Relaxed point defects in Cu2MgIn2S5 (Cm)

Each is one defect in a periodic cell, named by the atoms that it adds and removes. Nearby atoms may have rearranged, and its site needn't be the most stable one. Unless it was free, the lattice is the bulk crystal's, which may come from another functional.

S in place of one Mg atom (Cu10In10Mg4S26, charge +1, atomic moments summing to 0.8 μB), loosely relaxed in r2SCAN:
50
Lattice="-1.4834 7.9093 5.3072 8.7667 1.9773 5.3238 2.9669 3.9546 -10.6143" pbc="T T T"
In 4.037 5.941 -7.369
In 7.831 5.88 -6.335
S 1.894 9.863 -6.279
S 5.54 5.931 -5.377
Cu 11.692 5.954 -5.207
S 9.491 5.906 -4.487
Cu 5.189 3.957 -4.237
Cu 5.215 7.913 -4.248
S 2.991 3.975 -3.54
S 3.021 7.934 -3.521
S 2.986 11.858 -3.524
Mg 9.11 7.891 -3.109
S 6.694 3.954 -2.452
S 6.714 7.907 -2.46
S 6.676 11.854 -2.488
In 2.565 1.998 -2.088
In 2.558 5.942 -2.073
In 2.56 9.896 -2.041
S 10.52 7.944 -1.146
In 6.355 5.94 -0.961
In 6.351 9.933 -1.013
S 4.044 1.973 -0.073
S 4.053 5.934 -0.064
S 4.062 9.881 -0.05
Cu 10.225 5.985 0.036
Cu 10.212 9.841 0.126
S 8.035 5.934 0.843
S 8.004 9.887 0.843
Cu 3.7 3.949 1.072
Cu 3.692 7.91 1.083
S 1.497 3.935 1.74
S 1.49 7.934 1.731
Mg 7.622 3.951 2.2
Mg 7.628 7.906 2.213
Mg 7.616 11.859 2.217
S 5.223 3.953 2.833
S 5.224 7.897 2.851
In 1.217 5.936 3.158
S 9.049 3.909 4.155
S 9.046 7.909 4.172
S 9.04 11.93 4.167
In 4.902 5.922 4.364
In 4.866 9.868 4.355
S 2.599 5.936 5.231
Cu 8.729 5.894 5.265
Cu 8.72 9.94 5.252
S 6.616 5.851 6.099
S 6.614 9.941 6.085
Cu 2.217 7.908 6.421
S 6.965 7.931 7.738

S in place of one In atom (Cu10In9Mg5S26, charge +1), loosely relaxed in r2SCAN:
50
Lattice="-1.4834 7.9093 5.3072 8.7667 1.9773 5.3238 2.9669 3.9546 -10.6143" pbc="T T T"
In 4.067 5.99 -7.409
S 2.001 9.855 -6.383
In 7.877 5.942 -6.284
S 5.579 5.931 -5.391
Cu 1.489 3.984 -5.306
Cu 1.534 7.876 -5.272
S 9.595 5.882 -4.505
Cu 5.202 3.97 -4.239
Cu 5.211 7.893 -4.212
S 3.011 3.957 -3.548
S 3.016 7.896 -3.493
S 3.05 11.861 -3.482
Mg 9.171 7.871 -3.134
S 6.732 3.945 -2.461
S 6.767 7.879 -2.467
S 6.847 11.871 -2.452
In 2.572 1.932 -2.136
In 2.531 5.897 -2.062
In 2.559 9.882 -2.044
S 10.553 7.921 -1.157
In 6.353 5.917 -0.962
In 6.394 9.873 -0.997
S 4.044 1.988 -0.071
S 4.06 5.942 -0.071
S 4.104 9.897 -0.067
Cu 0.013 7.935 0.004
S 8.045 5.938 0.826
S 8.079 9.9 0.811
Cu 3.615 3.958 1.073
Cu 3.64 7.942 1.091
S 1.454 3.94 1.67
S 1.489 7.931 1.678
Mg 7.62 3.985 2.212
Mg 7.628 7.915 2.178
Mg 7.654 11.849 2.214
S 5.2 3.976 2.836
S 5.212 7.92 2.849
S 0.932 5.855 3.478
S 9.062 3.919 4.147
S 9.01 7.909 4.138
S 9.046 11.892 4.182
In 4.786 5.947 4.339
In 4.869 9.89 4.361
Cu 8.762 5.901 5.286
Cu -1.391 7.913 5.345
S 2.546 5.944 5.415
S 6.538 5.904 6.101
S 6.56 9.905 6.161
Cu 2.293 7.939 6.439
Mg 6.287 7.89 7.474

Cu in place of one S atom (Cu11In10Mg5S24, charge +1), relaxed in r2SCAN:
50
Lattice="-1.4834 7.9093 5.3072 8.7667 1.9773 5.3238 2.9669 3.9546 -10.6143" pbc="T T T"
In 4.06 5.948 -7.465
S 1.858 9.883 -6.463
In 7.917 5.968 -6.309
S 5.594 5.848 -5.459
Cu 1.5 3.956 -5.32
Cu 5.218 9.877 -4.91
S 9.57 5.896 -4.496
Cu 5.213 3.911 -4.225
Cu 5.158 7.521 -4.006
S 3.019 3.962 -3.566
S 3.009 7.935 -3.604
S 3.051 11.812 -3.61
Mg 9.208 7.912 -3.173
S 6.77 3.941 -2.484
S 6.788 7.909 -2.491
S 6.833 11.855 -2.482
In 2.536 1.991 -2.11
In 2.571 5.921 -2.096
In 2.579 9.88 -2.061
S 10.575 7.879 -1.194
In 6.401 5.903 -0.967
In 6.406 9.886 -0.963
S 4.096 2.052 -0.117
S 4.093 5.971 -0.098
S 4.109 9.863 -0.082
Cu 10.237 9.867 -0.087
Cu 0.008 7.93 0.008
S 8.076 5.943 0.823
S 8.082 9.846 0.826
Cu 3.72 4.011 1.077
Cu 3.727 7.912 1.116
S 1.511 3.989 1.719
S 1.527 7.917 1.765
Mg 7.606 4.011 2.242
Mg 7.621 7.878 2.233
Mg 7.699 11.833 2.191
S 5.186 4.029 2.88
S 5.214 7.865 2.905
In 1.211 5.943 3.275
S 9.052 3.973 4.178
S 9.074 7.945 4.161
S 9.085 11.866 4.165
In 4.939 9.878 4.34
In 4.529 5.948 4.484
Cu 8.735 5.965 5.296
S 6.511 5.927 6.058
S 6.577 9.94 6.174
Cu 2.245 8.261 6.616
Mg 6.317 7.894 7.464
Cu 7.28 9.881 10.569

Cu in place of one S atom (Cu11In10Mg5S24, charge -1), loosely relaxed in r2SCAN:
50
Lattice="-1.4834 7.9093 5.3072 8.7667 1.9773 5.3238 2.9669 3.9546 -10.6143" pbc="T T T"
In 4.027 6.011 -7.469
In 7.908 6.013 -6.343
S 5.584 5.862 -5.465
Cu 1.514 3.914 -5.336
Cu 5.482 9.927 -4.956
S 9.494 5.953 -4.458
Cu 5.216 3.914 -4.259
Cu 5.12 7.585 -4.085
S 3.024 3.912 -3.571
S 2.958 7.889 -3.58
S 2.947 11.879 -3.589
Mg 9.197 7.975 -3.131
S 6.755 3.956 -2.504
S 6.745 7.937 -2.519
S 6.725 11.877 -2.525
In 2.573 1.879 -2.161
In 2.559 5.884 -2.106
In 2.557 9.889 -2.121
S 0.337 1.997 -1.185
S 10.283 11.881 -1.153
S 10.555 7.878 -1.145
In 6.384 5.926 -0.995
In 6.359 9.916 -0.992
S 4.102 2.066 -0.138
S 4.091 5.956 -0.112
S 4.061 9.845 -0.108
Cu 10.22 9.883 -0.053
Cu 0.205 3.971 0.001
Cu 0.027 7.878 0.045
S 8.079 5.933 0.79
S 8.02 9.864 0.813
Cu 3.779 3.999 1.11
Cu 3.686 7.903 1.109
S 1.602 4.039 1.827
S 1.51 7.777 1.821
Mg 7.659 3.971 2.208
Mg 7.652 7.885 2.198
Mg 7.677 11.858 2.174
S 5.287 7.89 2.811
S 5.299 4.035 2.864
In 1.028 5.869 3.665
S 9.076 7.912 4.139
S 9.066 11.817 4.143
In 4.93 9.84 4.278
In 4.794 6 4.648
Cu 8.706 2.006 5.267
S 6.567 9.913 6.113
S 6.845 5.916 6.171
Cu 2.131 8.294 6.566
Mg 6.212 7.87 7.394

Cu in place of one S atom (Cu11In10Mg5S24, charge -3), loosely relaxed in r2SCAN:
50
Lattice="-1.4834 7.9093 5.3072 8.7667 1.9773 5.3238 2.9669 3.9546 -10.6143" pbc="T T T"
In 3.935 5.909 -7.492
In 7.84 5.92 -6.349
S 5.491 5.749 -5.518
Cu 5.778 9.849 -4.87
S 9.496 5.947 -4.498
Cu 4.85 7.622 -4.477
Cu 5.266 3.886 -4.134
S 2.972 11.806 -3.602
S 3.028 3.893 -3.546
S 2.837 7.796 -3.55
S 6.683 8.425 -3.376
Mg 9.111 8.055 -3.336
S 6.729 4.212 -2.356
S 6.705 11.762 -2.397
In 2.592 1.863 -2.129
In 2.542 9.831 -2.107
In 2.594 5.826 -2.01
S 10.414 7.838 -1.251
S 10.43 11.846 -1.191
S 0.377 1.971 -1.105
S 0.329 5.968 -1.141
In 6.345 9.312 -0.987
In 6.367 6.426 -0.751
S 4.139 2.016 -0.124
Cu 10.161 9.846 -0.105
S 4.03 9.853 -0.109
Cu 0.263 3.99 0.027
S 4.003 5.833 0.015
Cu 10.249 5.883 -0.002
Cu 0.042 7.882 0.141
S 8.021 9.973 0.799
S 8.163 5.858 1.007
Cu 3.659 7.87 1.083
Cu 3.767 3.863 1.197
S 1.59 3.968 1.897
S 1.515 7.727 1.927
Mg 7.806 7.965 2.157
Mg 7.589 11.913 2.203
Mg 7.655 3.922 2.318
S 5.409 8.151 2.65
S 5.29 4.012 2.942
In 1.204 5.76 3.83
S 9.038 11.805 4.157
In 4.976 10.013 4.259
In 4.864 6.297 4.435
S 6.867 6.02 6.074
S 6.553 9.896 6.169
Cu 2.201 8.237 6.606
Mg 6.14 7.841 7.453
Cu 7.228 9.847 10.569

Cu in place of one S atom (Cu11In10Mg5S24, charge -2, atomic moments summing to 0.7 μB), loosely relaxed in r2SCAN:
50
Lattice="-1.4834 7.9093 5.3072 8.7667 1.9773 5.3238 2.9669 3.9546 -10.6143" pbc="T T T"
In 3.94 5.939 -7.46
In 7.853 5.882 -6.338
S 5.507 5.744 -5.504
Cu 5.68 9.819 -4.924
S 9.509 5.93 -4.498
Cu 4.94 7.469 -4.205
Cu 5.258 3.87 -4.137
S 3.023 3.926 -3.557
S 2.868 7.834 -3.558
S 2.967 11.833 -3.58
S 6.745 8.537 -3.439
Mg 9.163 8.04 -3.345
S 6.729 4.171 -2.358
S 6.724 11.758 -2.399
In 2.577 1.928 -2.118
In 2.552 9.855 -2.081
In 2.604 5.86 -2.018
S 10.416 7.864 -1.245
S 10.493 11.848 -1.179
S 0.363 1.989 -1.085
S 0.342 5.983 -1.144
In 6.349 9.256 -1
In 6.369 6.362 -0.784
S 4.122 1.993 -0.114
S 4.06 9.846 -0.1
Cu 10.154 9.862 -0.091
Cu 0.214 4.016 0.043
S 4.008 5.833 0.019
Cu 10.238 5.906 -0.002
Cu 0.025 7.915 0.079
S 8.005 9.918 0.8
S 8.14 5.866 0.993
Cu 3.69 7.869 1.086
Cu 3.724 3.86 1.175
S 1.562 4.009 1.91
S 1.51 7.826 1.857
Mg 7.761 7.936 2.196
Mg 7.595 11.881 2.187
Mg 7.679 3.925 2.311
S 5.348 8.064 2.755
S 5.289 3.96 2.899
In 1.235 5.958 3.653
S 9.039 11.837 4.142
In 4.963 9.999 4.3
In 4.847 6.092 4.376
S 6.794 6.048 6.025
S 6.568 9.899 6.175
Cu 2.193 8.224 6.634
Mg 6.156 7.865 7.479
Cu 7.242 9.848 10.573

Cu in place of one Mg atom (Cu11In10Mg4S25, charge -1), relaxed in r2SCAN:
50
Lattice="-1.4834 7.9093 5.3072 8.7667 1.9773 5.3238 2.9669 3.9546 -10.6143" pbc="T T T"
In 4.045 5.937 -7.395
In 7.889 5.894 -6.311
S 5.579 5.927 -5.392
Cu 1.485 3.955 -5.303
Cu 1.49 7.95 -5.331
S 9.532 5.954 -4.46
Cu 5.213 3.951 -4.238
Cu 5.213 7.915 -4.244
S 3.01 7.918 -3.551
S 3.013 3.954 -3.535
S 3.018 11.863 -3.542
Mg 9.165 7.97 -3.116
S 6.744 3.944 -2.453
S 6.746 7.91 -2.462
S 6.852 11.871 -2.502
In 2.562 1.972 -2.067
In 2.552 5.943 -2.088
In 2.554 9.893 -2.085
S 10.447 11.87 -1.212
S 10.543 7.911 -1.134
In 6.385 5.933 -0.966
In 6.397 9.941 -1.008
S 4.088 1.973 -0.066
S 4.079 5.931 -0.076
S 4.089 9.879 -0.083
S 8.046 9.878 0.839
S 8.05 5.907 0.855
Cu 3.721 3.954 1.089
Cu 3.721 7.91 1.087
S 1.52 3.966 1.772
S 1.523 7.911 1.773
Mg 7.675 3.888 2.213
Mg 7.656 7.9 2.219
Mg 7.671 11.872 2.2
S 5.264 3.961 2.855
S 5.253 7.903 2.864
In 0.992 5.937 3.236
S 9.059 3.966 4.185
S 9.058 7.911 4.176
S 9.05 11.852 4.174
In 4.924 5.928 4.409
In 4.94 9.873 4.409
S 2.582 5.936 5.217
Cu -1.475 7.886 5.293
Cu 8.713 5.939 5.358
Cu 8.72 9.885 5.363
S 6.558 6.037 6.221
S 6.563 9.79 6.223
Cu 2.278 7.902 6.429
Cu 6.162 7.919 7.537

Cu in place of one In atom (Cu11In9Mg5S25, charge -2), relaxed in r2SCAN:
50
Lattice="-1.4834 7.9093 5.3072 8.7667 1.9773 5.3238 2.9669 3.9546 -10.6143" pbc="T T T"
Cu 2.967 3.956 -10.611
In 4.055 5.955 -7.391
In 7.88 6.043 -6.331
S 5.574 5.923 -5.382
Cu 1.484 3.957 -5.305
Cu 1.484 7.917 -5.309
S 9.521 5.92 -4.459
Cu 5.234 7.966 -4.286
Cu 5.215 3.943 -4.233
S 3.009 3.948 -3.533
S 3.027 7.914 -3.548
S 3.029 11.875 -3.539
Mg 9.167 7.985 -3.175
S 6.742 7.902 -2.454
S 6.737 3.922 -2.436
S 6.754 11.885 -2.448
In 2.552 1.955 -2.064
In 2.54 5.941 -2.087
In 2.571 9.897 -2.097
S 10.533 7.905 -1.16
S 10.55 11.867 -1.156
In 6.372 5.92 -0.955
In 6.389 9.906 -0.98
S 4.072 1.989 -0.063
S 4.064 5.925 -0.081
S 4.082 9.862 -0.075
S 8.051 5.921 0.855
S 8.041 9.852 0.864
Cu 3.734 7.884 1.143
Cu 3.751 3.963 1.153
S 1.518 3.973 1.779
S 1.515 7.893 1.786
Mg 7.653 11.854 2.21
Mg 7.567 3.962 2.267
Mg 7.557 7.872 2.267
S 5.229 4.087 2.927
S 5.216 7.782 2.923
In 1.174 5.923 3.351
S 9.052 3.975 4.184
S 9.046 7.903 4.177
S 9.065 11.853 4.167
Cu 4.912 5.943 4.331
In 4.888 9.753 4.323
S 2.767 5.934 5.193
Cu 8.67 5.948 5.392
Cu 8.744 9.879 5.353
S 6.458 5.935 6.048
S 6.542 9.909 6.169
Cu 2.276 7.859 6.339
Mg 6.219 7.839 7.452

Cu in place of one In atom (Cu11In9Mg5S25, charge -1, atomic moments summing to 0.9 μB), relaxed in r2SCAN:
50
Lattice="-1.4834 7.9093 5.3072 8.7667 1.9773 5.3238 2.9669 3.9546 -10.6143" pbc="T T T"
In 4.054 5.943 -7.391
S 1.815 9.893 -6.473
In 7.872 6.033 -6.32
S 5.568 5.919 -5.383
Cu 11.728 5.928 -5.283
S 9.524 5.912 -4.464
Cu 5.224 7.964 -4.291
Cu 5.21 3.94 -4.228
S 3.026 7.918 -3.556
S 3.003 3.95 -3.537
S 3.039 11.859 -3.55
Mg 9.157 7.957 -3.159
S 6.737 7.897 -2.457
S 6.765 11.889 -2.451
S 6.733 3.926 -2.439
In 2.537 1.973 -2.07
In 2.556 5.942 -2.094
In 2.571 9.886 -2.084
S 10.54 7.902 -1.161
In 6.373 5.92 -0.956
In 6.392 9.901 -0.978
S 4.066 1.984 -0.071
S 4.063 5.927 -0.081
S 4.088 9.864 -0.072
Cu 10.248 5.931 0.014
Cu 10.248 9.892 0.002
S 8.048 5.928 0.851
S 8.047 9.855 0.856
Cu 3.735 3.952 1.133
Cu 3.757 7.891 1.148
S 1.501 3.976 1.774
S 1.526 7.908 1.79
Mg 7.653 11.847 2.214
Mg 7.541 3.979 2.254
Mg 7.56 7.88 2.255
S 5.181 4.093 2.929
S 5.215 7.79 2.94
In 1.19 5.938 3.331
S 9.023 3.97 4.181
S 9.057 7.91 4.166
S 9.069 11.849 4.171
In 4.898 9.778 4.328
Cu 4.927 5.935 4.356
S 2.784 5.925 5.21
Cu 8.667 5.952 5.376
Cu 8.753 9.872 5.361
S 6.464 5.925 6.066
S 6.543 9.917 6.178
Cu 2.278 7.854 6.34
Mg 6.232 7.854 7.465

Mg in place of one S atom (Cu10In10Mg6S24, charge +2), loosely relaxed in r2SCAN:
50
Lattice="-1.4834 7.9093 5.3072 8.7667 1.9773 5.3238 2.9669 3.9546 -10.6143" pbc="T T T"
In 4.083 6.036 -7.398
S 1.823 5.921 -6.52
In 7.969 5.983 -6.305
S 5.631 5.866 -5.438
Cu 1.571 7.907 -5.405
Cu 1.495 4.004 -5.286
Mg 3.976 9.862 -4.834
S 9.651 5.882 -4.522
Cu 5.247 3.945 -4.18
Cu 5.174 7.424 -3.896
S 3.042 3.983 -3.563
S 3.035 7.965 -3.491
S 3.081 11.783 -3.511
Mg 9.237 7.898 -3.206
S 6.799 3.941 -2.456
S 6.832 7.89 -2.46
S 6.898 11.868 -2.465
In 2.54 1.993 -2.127
In 2.556 5.835 -2.005
In 2.559 9.89 -1.84
In 6.477 9.892 -0.971
In 6.442 5.896 -0.946
S 4.112 1.996 -0.152
S 4.123 5.953 -0.077
S 4.204 9.896 -0.013
S 8.164 9.872 0.809
S 8.092 5.949 0.855
Cu 3.744 3.956 1.046
Cu 3.796 7.906 1.124
S 1.487 3.892 1.557
S 1.554 8.026 1.604
Mg 7.577 4.014 2.244
Mg 7.628 7.906 2.209
Mg 7.71 11.843 2.166
S 5.159 4.021 2.868
In 1.535 5.958 2.897
S 5.241 7.854 2.911
S -0.807 5.923 4.089
S 9.056 3.939 4.154
S 9.043 7.943 4.168
S 9.029 11.917 4.185
In 4.971 9.852 4.339
In 4.338 5.949 4.44
Cu 8.596 5.934 5.213
Cu -1.386 7.87 5.233
Cu 8.71 9.93 5.265
S 6.387 5.919 6.016
S 6.578 9.93 6.203
Cu 2.268 8.341 6.706
Mg 6.371 7.868 7.462

Mg in place of one S atom (Cu10In10Mg6S24, charge -2), loosely relaxed in r2SCAN:
50
Lattice="-1.4834 7.9093 5.3072 8.7667 1.9773 5.3238 2.9669 3.9546 -10.6143" pbc="T T T"
In 3.934 5.899 -7.448
In 7.847 5.966 -6.32
S 5.502 5.778 -5.482
S 9.521 5.95 -4.499
Mg 5.554 10.385 -4.498
Cu 4.964 7.58 -4.259
Cu 5.265 3.871 -4.166
S 3.03 3.892 -3.601
S 2.876 7.814 -3.575
S 3.041 11.792 -3.607
Mg 9.161 8.069 -3.352
S 6.737 8.584 -3.363
S 6.756 4.152 -2.399
S 6.686 11.864 -2.442
In 2.553 1.858 -2.216
In 2.54 9.807 -2.074
In 2.621 5.812 -2.041
S 10.413 7.822 -1.253
S 0.363 5.953 -1.166
S 10.402 11.825 -1.218
S 0.386 1.956 -1.1
In 6.296 8.961 -0.863
In 6.366 6.156 -0.718
S 4.161 2.08 -0.261
S 4.053 9.835 -0.113
Cu 10.182 9.835 -0.122
Cu 0.244 3.99 0.011
S 3.98 5.78 0.034
Cu 10.247 5.858 -0.039
Cu 0.039 7.881 0.085
S 8.013 9.89 0.733
S 8.178 5.796 1.003
Cu 3.662 7.84 1.059
Cu 3.734 3.77 1.229
S 1.557 3.943 1.896
S 1.51 7.718 1.865
Mg 7.611 11.859 2.117
Mg 7.822 7.915 2.152
Mg 7.646 3.881 2.339
S 5.421 8.082 2.631
S 5.27 4.043 2.944
In 1.184 5.789 3.754
S 9.023 11.794 4.103
In 5.037 9.944 4.227
In 4.788 6.253 4.43
S 6.842 6.027 6.013
S 6.575 9.891 6.151
Cu 2.142 8.854 6.852
Mg 6.121 7.841 7.418
Cu 7.278 9.821 10.553

Mg in place of one S atom (Cu10In10Mg6S24, charge -4), loosely relaxed in r2SCAN:
50
Lattice="-1.4834 7.9093 5.3072 8.7667 1.9773 5.3238 2.9669 3.9546 -10.6143" pbc="T T T"
In 4.131 6.069 -7.227
In 8.01 5.874 -6.623
S 1.834 5.866 -6.382
S 5.676 5.849 -5.305
Cu 1.556 3.887 -5.199
S 5.54 9.834 -5.026
S 9.484 5.864 -4.483
Cu 5.303 3.836 -4.154
Cu 5.235 7.736 -4.07
S 2.991 7.826 -3.487
S 3.071 3.78 -3.449
S 3.064 11.949 -3.43
Mg 9.197 7.758 -3.042
S 6.834 7.653 -2.385
S 6.738 3.631 -2.269
In 2.511 1.631 -2.127
In 2.566 5.798 -2.062
In 2.63 9.857 -2.051
In 6.628 10.097 -1.417
S 10.348 11.85 -1.092
In 6.448 5.696 -0.969
S 4.268 9.908 -0.207
S 4.137 5.854 -0.105
Cu -0.005 0.05 0.022
Cu 10.22 9.855 0.043
S 4.055 2.167 0.245
Cu 0.139 4.035 0.188
S 8 9.839 0.762
S 8.097 5.881 0.869
Cu 3.872 7.932 0.854
S 1.656 7.914 1.28
Cu 3.79 4.156 1.447
S 1.556 4.17 2.019
Mg 7.575 7.902 2.109
Mg 7.558 11.777 2.121
Mg 7.541 4.074 2.407
S 5.238 7.953 2.704
S 5.247 4.386 3.21
In 0.977 6.358 3.294
S 9.06 11.947 4.01
S 9.007 7.839 4.069
S 9.022 4.083 4.277
In 4.921 6.414 4.835
In 4.904 9.412 4.846
Cu 8.809 9.92 5.015
Cu 1.344 8.015 5.173
S 6.824 10.092 6.344
S 6.799 5.843 6.429
Mg 3.093 7.993 7.056
Mg 6.19 7.971 7.449

Mg in place of one S atom (Cu10In10Mg6S24, charge +1, atomic moments summing to 0.7 μB), loosely relaxed in r2SCAN:
50
Lattice="-1.4834 7.9093 5.3072 8.7667 1.9773 5.3238 2.9669 3.9546 -10.6143" pbc="T T T"
In 4.1 6.057 -7.426
S 1.859 5.91 -6.486
S 1.947 9.882 -6.503
In 7.971 6.032 -6.309
S 5.632 5.863 -5.447
Cu 1.541 7.902 -5.39
Cu 1.514 3.975 -5.287
Mg 3.91 9.868 -4.95
S 9.618 5.917 -4.49
Cu 5.253 3.936 -4.197
Cu 5.207 7.451 -3.925
S 3.053 3.958 -3.56
S 3.059 7.973 -3.51
S 3.097 11.785 -3.532
Mg 9.267 7.935 -3.162
S 6.801 3.94 -2.47
S 6.847 7.9 -2.454
S 6.882 11.9 -2.447
In 2.556 1.936 -2.151
In 2.575 5.839 -2.032
In 2.567 9.899 -1.878
In 6.454 5.897 -0.957
In 6.471 9.91 -0.982
S 4.116 2.007 -0.158
S 4.137 5.95 -0.093
S 4.194 9.879 -0.027
S 8.102 5.941 0.847
S 8.127 9.85 0.827
Cu 3.796 3.961 1.07
Cu 3.806 7.899 1.125
S 1.537 3.873 1.52
S 1.556 7.984 1.579
Mg 7.547 4.012 2.243
Mg 7.595 7.881 2.224
Mg 7.706 11.849 2.15
S 5.16 4.091 2.929
In 1.447 5.918 2.944
S 5.229 7.809 2.936
S 9.07 3.927 4.117
S 9.066 7.944 4.138
S 9.037 11.904 4.156
In 4.962 9.831 4.302
In 4.295 5.998 4.736
Cu 8.675 5.933 5.193
Cu -1.424 7.892 5.251
Cu 8.7 9.918 5.258
S 6.55 5.933 6.088
S 6.56 9.945 6.171
Cu 2.299 8.293 6.649
Mg 6.34 7.892 7.452

Mg in place of one S atom (Cu10In10Mg6S24, charge -1, atomic moments summing to 0.6 μB), relaxed in r2SCAN:
50
Lattice="-1.4834 7.9093 5.3072 8.7667 1.9773 5.3238 2.9669 3.9546 -10.6143" pbc="T T T"
In 3.962 5.898 -7.434
In 7.858 5.929 -6.309
S 5.516 5.757 -5.471
S 9.55 5.938 -4.512
Mg 5.39 10.368 -4.372
Cu 5.267 3.856 -4.154
Cu 4.989 7.485 -4.152
S 3.029 3.919 -3.61
S 2.896 7.838 -3.579
S 3.096 11.763 -3.606
Mg 9.182 8.06 -3.369
S 6.751 8.612 -3.409
S 6.725 11.864 -2.459
S 6.768 4.131 -2.402
In 2.532 1.913 -2.214
In 2.625 5.831 -2.041
In 2.544 9.799 -2.029
S 10.432 7.832 -1.272
S 0.364 5.964 -1.167
S 10.53 11.814 -1.198
S 0.368 1.955 -1.084
In 6.317 8.923 -0.88
In 6.374 6.123 -0.735
S 4.155 2.089 -0.278
S 4.093 9.832 -0.104
Cu 10.172 9.829 -0.124
Cu 0.16 3.996 -0.006
S 3.986 5.79 0.037
Cu 10.24 5.882 -0.034
Cu 0.024 7.9 0.036
S 8.011 9.861 0.741
S 8.169 5.807 1.004
Cu 3.698 7.848 1.075
Cu 3.7 3.785 1.199
S 1.514 7.795 1.808
S 1.523 3.948 1.864
Mg 7.627 11.848 2.109
Mg 7.776 7.897 2.183
Mg 7.634 3.907 2.348
S 5.36 8.017 2.737
S 5.232 4.015 2.93
In 1.278 5.897 3.569
S 9.024 11.823 4.104
In 5.042 9.953 4.259
In 4.684 6.114 4.403
S 6.734 6.062 5.963
S 6.587 9.915 6.172
Cu 2.181 8.888 6.851
Mg 6.174 7.877 7.458
Cu 7.294 9.806 10.56

Mg in place of one Cu atom (Cu9In10Mg6S25, charge +1), loosely relaxed in r2SCAN:
50
Lattice="-1.4834 7.9093 5.3072 8.7667 1.9773 5.3238 2.9669 3.9546 -10.6143" pbc="T T T"
In 4.033 5.983 -7.325
In 7.824 5.933 -6.324
S 5.568 5.938 -5.353
Cu 1.473 7.876 -5.256
Mg 1.519 11.86 -5.282
S 9.455 5.922 -4.431
Cu 5.203 3.958 -4.226
Cu 5.197 7.916 -4.22
S 3.011 3.974 -3.553
S 3.01 7.91 -3.528
S 3.089 11.864 -3.42
Mg 9.111 7.932 -3.054
S 6.761 11.853 -2.462
S 6.714 3.95 -2.447
S 6.715 7.915 -2.449
In 2.627 1.996 -2.122
In 2.547 5.928 -2.073
In 2.552 9.832 -2.019
S 10.575 11.781 -1.189
S 10.53 7.902 -1.119
In 6.353 5.935 -0.956
In 6.366 9.885 -0.945
S 4.072 1.969 -0.073
S 4.06 5.929 -0.066
Cu -0.001 3.997 0.037
Cu 10.244 5.935 0.034
S 4.078 9.886 -0.041
S 8.05 5.949 0.825
S 8.053 9.896 0.849
Cu 3.729 3.951 1.064
Cu 3.726 7.903 1.083
S 1.526 7.917 1.746
S 1.539 3.938 1.76
Mg 7.662 3.97 2.16
Mg 7.668 7.911 2.214
Mg 7.63 11.825 2.26
S 5.263 3.953 2.828
S 5.255 7.904 2.847
In 1.146 5.932 3.183
S 9.089 4.027 4.116
S 9.05 7.918 4.181
S 9.049 11.876 4.192
In 4.895 5.927 4.334
In 4.893 9.877 4.349
S 2.593 5.92 5.229
Cu 8.764 9.894 5.322
S 6.574 5.898 6.134
S 6.575 9.881 6.148
Cu 2.287 7.898 6.367
Mg 6.187 7.885 7.468

Mg in place of one In atom (Cu10In9Mg6S25, charge -1), relaxed in r2SCAN:
50
Lattice="-1.4834 7.9093 5.3072 8.7667 1.9773 5.3238 2.9669 3.9546 -10.6143" pbc="T T T"
Cu 2.971 3.963 -10.602
In 4.048 5.949 -7.385
In 7.872 5.973 -6.29
S 5.569 5.922 -5.376
Cu 1.488 3.956 -5.297
Cu 1.492 7.918 -5.304
S 9.532 5.926 -4.454
Cu 5.217 7.923 -4.25
Cu 5.209 3.943 -4.229
S 3.011 3.952 -3.532
S 3.016 7.909 -3.536
S 3.017 11.877 -3.533
Mg 9.165 7.945 -3.119
S 6.74 7.902 -2.451
S 6.745 11.871 -2.454
S 6.74 3.94 -2.447
In 2.555 1.965 -2.074
In 2.549 5.934 -2.08
In 2.563 9.896 -2.093
S 10.542 7.907 -1.134
S 10.538 11.873 -1.137
In 6.373 5.926 -0.95
In 6.379 9.894 -0.968
S 4.074 1.983 -0.071
S 4.069 5.925 -0.071
S 4.076 9.873 -0.075
S 8.053 9.876 0.846
S 8.056 5.926 0.851
Cu 3.718 3.957 1.112
Cu 3.718 7.895 1.104
S 1.512 3.967 1.774
S 1.517 7.9 1.776
Mg 7.628 3.947 2.235
Mg 7.624 7.902 2.234
Mg 7.664 11.858 2.215
S 5.255 3.974 2.865
S 5.251 7.883 2.869
In 1.109 5.93 3.288
S 9.056 3.963 4.179
S 9.053 7.9 4.175
S 9.063 11.861 4.173
Mg 4.892 5.925 4.327
In 4.891 9.833 4.339
S 2.638 5.93 5.221
Cu 8.762 9.881 5.332
Cu 8.709 5.937 5.354
S 6.51 5.928 6.122
S 6.566 9.891 6.156
Cu 2.254 7.895 6.366
Mg 6.203 7.87 7.492

In in place of one S atom (Cu10In11Mg5S24, charge +1), loosely relaxed in r2SCAN:
50
Lattice="-1.4834 7.9093 5.3072 8.7667 1.9773 5.3238 2.9669 3.9546 -10.6143" pbc="T T T"
In 4.005 6.006 -7.421
In 7.92 6.006 -6.299
S 5.589 5.902 -5.445
Cu 1.514 3.938 -5.308
S 9.517 5.95 -4.451
Cu 5.216 3.952 -4.238
Cu 5.119 7.489 -3.917
S 3.032 3.944 -3.563
S 2.963 7.92 -3.556
S 2.912 11.873 -3.556
Mg 9.209 7.952 -3.107
S 6.751 3.96 -2.491
S 6.778 7.926 -2.452
S 6.692 11.861 -2.476
In 2.571 1.942 -2.152
In 2.574 5.886 -2.083
In 2.543 9.891 -2.046
S 0.34 1.968 -1.17
S 0.327 5.936 -1.161
S 10.259 11.869 -1.17
S 10.551 7.895 -1.115
In 6.415 5.896 -0.945
In 6.366 9.895 -0.92
S 4.111 2.014 -0.134
S 4.106 5.939 -0.095
S 4.065 9.868 -0.061
Cu 0.195 3.949 -0.037
Cu 0.017 7.905 -0.016
Cu 10.235 9.886 -0.032
S 8.101 5.938 0.828
S 8.052 9.878 0.845
Cu 3.796 3.959 1.076
Cu 3.738 7.894 1.089
S 1.529 7.87 1.728
S 1.609 3.999 1.778
Mg 7.704 3.954 2.193
Mg 7.68 7.896 2.212
Mg 7.671 11.865 2.195
S 5.323 3.981 2.823
S 5.295 7.874 2.826
In 0.77 5.941 3.161
S 9.049 11.86 4.167
In 4.951 9.858 4.278
In 5.021 5.923 4.51
Cu 8.72 1.984 5.272
In 2.368 5.949 5.451
S 6.583 9.894 6.108
S 6.832 5.929 6.196
Cu 2.084 8.356 6.678
Mg 6.115 7.892 7.391
